Relaxed surfaces of CSc2I2 (P-3c1)

Miller indices refer to the conventional cell with roughly a = 9.7 Å, c = 20.5 Å. A slab's termination, or an adsorbate's site, needn't be the most stable one. Unless it was free, the lattice is the bulk crystal's, which may come from another functional.

A (0001) slab (14 C, 28 I and 28 Sc atoms), relaxed in r2SCAN+rVV10:
70
Lattice="9.6545 0 0 -4.8273 8.3611 0 0 0 31.6014" pbc="T T F"
I 5.517 0.796 7.458
I -0.69 1.991 7.459
I 2.758 3.185 7.458
I 6.206 4.38 7.458
I 0 5.574 7.457
I 3.448 6.768 7.459
I -2.758 7.963 7.459
Sc 7.586 0.398 9.493
Sc 1.379 1.592 9.493
Sc 4.827 2.787 9.494
Sc -1.38 3.984 9.493
Sc 2.067 5.174 9.493
Sc 5.517 6.37 9.493
Sc -0.687 7.565 9.493
C 0 0 10.671
C 3.452 1.193 10.674
C 6.895 2.392 10.674
C 0.69 3.585 10.674
C 4.135 4.775 10.674
C -2.068 5.971 10.674
C 1.377 7.167 10.674
Sc 5.512 0.798 11.855
Sc -0.688 1.994 11.852
Sc 2.762 3.188 11.855
Sc 6.208 4.375 11.855
Sc 0 5.574 11.856
Sc 3.444 6.768 11.852
Sc -2.756 7.96 11.852
I 7.587 0.407 13.878
I 1.386 1.587 13.878
I 4.827 2.787 13.905
I -1.375 3.983 13.898
I 2.066 5.179 13.898
I 5.508 6.367 13.878
I -0.691 7.56 13.898
I 4.137 0.801 17.703
I 0.681 1.994 17.723
I 6.893 3.182 17.703
I 3.452 4.378 17.703
I 0 5.574 17.697
I -3.441 6.774 17.723
I 2.76 7.954 17.723
Sc 2.071 0.401 19.75
Sc 8.272 1.593 19.75
Sc 4.827 2.787 19.746
Sc 1.38 3.986 19.746
Sc -2.065 5.173 19.746
Sc 4.139 6.367 19.75
Sc 0.685 7.563 19.746
C 0 0 20.931
C 6.205 1.195 20.927
C 2.759 2.39 20.927
C -0.692 3.586 20.927
C 5.518 4.776 20.927
C 2.068 5.969 20.927
C -1.376 7.168 20.927
Sc 4.14 0.797 22.108
Sc 0.689 1.991 22.108
Sc 6.895 3.187 22.108
Sc 3.447 4.377 22.108
Sc 0 5.574 22.108
Sc -3.448 6.769 22.108
Sc 2.759 7.963 22.108
I 2.069 0.398 24.142
I 8.275 1.593 24.142
I 4.827 2.787 24.145
I 1.379 3.981 24.144
I -2.069 5.176 24.144
I 4.138 6.37 24.142
I 0.69 7.565 24.144
